Relaxed structures: W(110) on TaN(10−11) (ε-TaN structure)

The metal film is strained to fit the substrate, and the learned potential PET-MAD placed it. DFT then relaxed the substrate's upper half and the film's two nearest planes, with the rest of the film rigid.

The substrate's slab alone (36 N and 36 Ta atoms), relaxed in r2SCAN+rVV10:
72
Lattice="-2.264 4.6691 0 -15.5754 -4.6691 0 0 0 28.617" pbc="T T F"
N -15.72 -2.95 5.5
N -12.038 1.719 5.5
N -6.091 1.719 5.5
Ta -11.659 -2.812 6.058
Ta -7.976 1.857 6.058
Ta -2.03 1.857 6.058
N -15.56 0.445 6.328
N -9.614 0.445 6.328
N -3.667 0.445 6.328
Ta -14.816 -1.421 6.386
Ta -8.869 -1.421 6.386
Ta -5.187 3.248 6.386
Ta -15.36 -4.6 6.712
Ta -11.678 0.069 6.712
Ta -5.731 0.069 6.712
N -12.992 -1.648 7.314
N -7.045 -1.648 7.314
N -3.363 3.021 7.314
N -13.342 1.048 7.854
N -7.396 1.048 7.854
N -1.449 1.048 7.854
Ta -13.176 -3.505 8.383
Ta -9.494 1.164 8.383
Ta -3.547 1.164 8.383
Ta -16.145 -2.048 8.793
Ta -10.199 -2.048 8.793
N -17.042 -0.227 8.791
N -11.096 -0.227 8.791
N -5.149 -0.227 8.791
Ta -6.516 2.621 8.793
Ta -13.171 -0.623 9.193
Ta -7.224 -0.623 9.193
Ta -3.542 4.046 9.193
N -14.37 -2.333 9.752
N -8.424 -2.334 9.752
N -4.741 2.336 9.752
N -14.773 0.354 10.275
N -8.827 0.354 10.275
N -2.88 0.354 10.275
Ta -14.594 -4.198 10.835
Ta -10.912 0.472 10.835
Ta -4.966 0.472 10.835
Ta -11.634 -2.745 11.234
N -12.509 -0.912 11.237
N -6.562 -0.912 11.237
Ta -7.951 1.924 11.234
Ta -2.005 1.924 11.234
N -2.88 3.757 11.237
Ta -14.593 -1.308 11.644
Ta -8.646 -1.309 11.644
Ta -4.964 3.361 11.644
N -15.8 -3.028 12.174
N -12.117 1.641 12.174
N -6.171 1.641 12.174
N -16.164 -0.305 12.714
N -10.218 -0.305 12.714
N -4.272 -0.305 12.714
Ta -12.379 -0.274 13.316
Ta -6.433 -0.274 13.316
Ta -2.751 4.395 13.316
Ta -12.95 -3.401 13.642
Ta -9.267 1.268 13.642
Ta -3.321 1.268 13.642
N -13.953 -1.66 13.7
N -8.007 -1.66 13.7
N -4.324 3.009 13.7
Ta -16.076 -2.072 13.97
Ta -10.129 -2.072 13.97
Ta -6.447 2.597 13.97
N -13.452 1.032 14.527
N -7.506 1.032 14.527
N -1.56 1.032 14.527

The strained film alone (48 W atoms), relaxed in r2SCAN+rVV10:
48
Lattice="-2.264 4.6691 0 -15.5754 -4.6691 0 0 0 28.617" pbc="T T F"
W -14.036 -2.029 16.776
W -9.576 -2.029 16.776
W -16.277 -0.472 16.776
W -11.817 -0.472 16.776
W -7.357 -0.472 16.776
W -2.897 -0.472 16.776
W -14.058 1.084 16.776
W -9.599 1.084 16.776
W -5.139 1.084 16.776
W -0.679 1.084 16.776
W -7.38 2.64 16.776
W -2.92 2.64 16.776
W -14.025 -3.587 18.954
W -16.266 -2.031 18.954
W -11.806 -2.031 18.954
W -7.346 -2.031 18.954
W -14.047 -0.474 18.954
W -9.587 -0.474 18.954
W -5.128 -0.474 18.954
W -11.829 1.082 18.954
W -7.369 1.082 18.954
W -2.909 1.082 18.954
W -5.15 2.639 18.954
W -2.932 4.195 18.954
W -14.036 -2.031 21.216
W -9.576 -2.031 21.216
W -16.277 -0.474 21.216
W -11.818 -0.475 21.216
W -7.358 -0.475 21.216
W -2.898 -0.475 21.216
W -14.059 1.082 21.216
W -9.599 1.082 21.216
W -5.139 1.082 21.216
W -0.679 1.082 21.216
W -7.381 2.638 21.216
W -2.921 2.638 21.216
W -14.025 -3.587 23.451
W -16.266 -2.031 23.451
W -11.806 -2.031 23.451
W -7.346 -2.031 23.451
W -14.048 -0.475 23.451
W -9.588 -0.474 23.451
W -5.128 -0.475 23.451
W -11.829 1.082 23.451
W -7.369 1.082 23.451
W -2.909 1.082 23.451
W -5.151 2.638 23.451
W -2.932 4.195 23.451
